Relaxed crystal structures

CoNiB2 (P21/m), relaxed in r2SCAN:
{"group": "P2_1/m", "cell": {"a": 5.388, "b": 2.964, "c": 3.88, "beta": 89.22}, "sites": [["Co", "2e", 0.1792, 0.25, 0.122], ["Ni", "2e", 0.6771, 0.25, 0.3815], ["B", "2e", 0.0303, 0.25, 0.6268], ["B", "2e", 0.5353, 0.25, 0.8831]]}

CoNi2B3 (Cmcm), relaxed in r2SCAN:
{"group": "Cmcm", "cell": {"a": 2.907, "b": 21.76, "c": 2.969}, "sites": [["Co", "4c", 0, 0.0469, 0.25], ["Ni", "4c", 0, 0.3822, 0.25], ["Ni", "4c", 0, 0.7156, 0.25], ["B", "4c", 0, 0.1421, 0.25], ["B", "4c", 0, 0.4771, 0.25], ["B", "4c", 0, 0.8111, 0.25]]}

TaWB2 (P21/m), relaxed in r2SCAN:
{"group": "P2_1/m", "cell": {"a": 5.999, "b": 3.131, "c": 4.585, "beta": 91.04}, "sites": [["Ta", "2e", 0.1757, 0.25, 0.1223], ["W", "2e", 0.6759, 0.25, 0.3761], ["B", "2e", 0.0353, 0.25, 0.6051], ["B", "2e", 0.5325, 0.25, 0.8954]]}

TaW3B4 (Pm), relaxed in PBEsol:
{"group": "Pm", "cell": {"a": 5.962, "b": 3.091, "c": 4.547, "beta": 90.35}, "sites": [["Ta", "1a", 0.176, 0, 0.121], ["W", "1a", 0.6751, 0, 0.3823], ["W", "1b", 0.8242, 0.5, 0.8852], ["W", "1b", 0.3196, 0.5, 0.619], ["B", "1a", 0.0303, 0, 0.6075], ["B", "1a", 0.5361, 0, 0.8959], ["B", "1b", 0.9618, 0.5, 0.4028], ["B", "1b", 0.4703, 0.5, 0.1023]]}

TaW3B4 (Pm), relaxed in r2SCAN:
{"group": "Pm", "cell": {"a": 5.98, "b": 3.101, "c": 4.556, "beta": 90.25}, "sites": [["Ta", "1a", 0.176, 0, 0.121], ["W", "1a", 0.6754, 0, 0.3829], ["W", "1b", 0.8247, 0.5, 0.8862], ["W", "1b", 0.3187, 0.5, 0.6189], ["B", "1a", 0.0301, 0, 0.6077], ["B", "1a", 0.5366, 0, 0.8964], ["B", "1b", 0.9615, 0.5, 0.4038], ["B", "1b", 0.4702, 0.5, 0.1027]]}

TaW3B4 (Cm), relaxed in r2SCAN:
{"group": "Cm", "cell": {"a": 17.337, "b": 3.143, "c": 6.287, "beta": 100.46}, "sites": [["Ta", "2a", 0.1772, 0, 0.0886], ["Ta", "2a", 0.9263, 0, 0.2136], ["W", "2a", 0.1774, 0, 0.5892], ["W", "2a", 0.9288, 0, 0.7136], ["W", "2a", 0.5717, 0, 0.2873], ["W", "2a", 0.5726, 0, 0.7854], ["W", "2a", 0.3223, 0, 0.9073], ["W", "2a", 0.3221, 0, 0.415], ["B", "2a", 0.0307, 0, 0.0146], ["B", "2a", 0.0313, 0, 0.5164], ["B", "2a", 0.7197, 0, 0.3619], ["B", "2a", 0.7199, 0, 0.8583], ["B", "2a", 0.7808, 0, 0.1404], ["B", "2a", 0.7809, 0, 0.6405], ["B", "2a", 0.4701, 0, 0.9826], ["B", "2a", 0.4692, 0, 0.4872]]}
